Relaxed point defects in Bi4TlIn7S18 (Pm)

Each is one defect in a periodic cell, named by the atoms that it adds and removes. Nearby atoms may have rearranged, and its site needn't be the most stable one. Unless it was free, the lattice is the bulk crystal's, which may come from another functional.

One S vacancy (Bi12In21S53Tl3), relaxed in HSE06+D3(BJ):
89
Lattice="10.935 0 -0.0078 0 11.7579 0 -1.2287 0 15.7946" pbc="T T T"
S 9.809 1.967 0.868
S 9.882 5.828 0.856
S 9.89 9.829 0.86
In 7.803 0.001 1.227
S 6.186 1.946 1.236
In 7.786 3.893 1.238
S 6.199 5.863 1.217
In 7.773 7.832 1.215
S 6.2 9.8 1.205
S 2.707 5.862 1.301
S 2.695 9.803 1.288
S 2.713 1.947 1.459
Bi 0.838 3.921 1.661
Bi 0.843 7.819 1.68
Bi 0.835 11.745 1.696
In 4.865 9.787 3.245
In 4.876 1.955 3.288
In 4.859 5.873 3.257
S 8.995 7.852 3.346
S 8.979 0.011 3.393
S 8.996 3.919 3.376
S 3.659 3.919 4.142
S 3.646 7.836 4.109
S 3.665 11.739 4.131
S 0.631 5.891 4.818
S 0.607 1.948 4.888
S 0.602 9.859 4.885
In 8.97 1.979 5.002
In 8.997 5.89 4.972
In 8.961 9.806 4.984
S 6.447 1.96 5.324
S 6.443 5.877 5.288
S 6.44 9.782 5.293
In 5.036 3.925 6.379
In 5.038 7.818 6.369
In 5.036 11.743 6.361
Bi 0.933 3.958 6.631
Bi 0.952 7.93 6.679
Bi 0.97 0.038 6.754
S 9.243 3.957 6.817
S 9.245 7.816 6.816
S 9.269 0.01 6.865
S 3.479 1.95 7.179
S 3.47 5.87 7.207
S 3.482 9.776 7.197
S 6.188 3.897 8.626
S 6.211 7.825 8.604
S 6.225 11.737 8.577
S 0.407 2.016 8.848
S 0.371 5.961 8.788
S 0.426 9.757 8.798
Bi 8.743 1.93 9.112
Bi 8.688 5.936 9.058
Bi 8.788 9.879 9.125
In 4.638 1.879 9.418
In 4.669 5.858 9.416
In 4.657 9.817 9.436
S 3.253 3.854 10.526
S 3.281 7.826 10.48
S 3.203 11.757 10.462
Tl 0.725 4.094 10.582
S 9.06 0.049 10.901
S 9.082 3.899 10.899
S 9.021 7.856 10.876
Tl 0.746 8.031 10.883
Tl 0.798 0.893 11.701
S 6.044 1.951 11.691
S 6.005 5.863 11.686
S 6.02 9.801 11.703
S 0.634 5.911 12.41
In 4.733 0.006 12.47
In 4.807 7.838 12.547
S 0.626 9.995 12.461
In 4.839 3.887 12.591
Bi 8.552 1.94 14.096
Bi 8.764 5.901 14.075
Bi 8.772 9.794 14.074
S 3.357 0.049 14.505
S 3.332 3.842 14.512
S 6.843 3.953 14.495
S 6.931 7.835 14.49
S 6.842 11.713 14.486
In 1.812 5.853 14.586
S 3.422 7.811 14.557
In 1.833 9.767 14.579
In 1.7 1.937 14.775
S -0.203 3.814 14.812
S -0.248 0.108 14.871
S -0.264 7.813 14.88
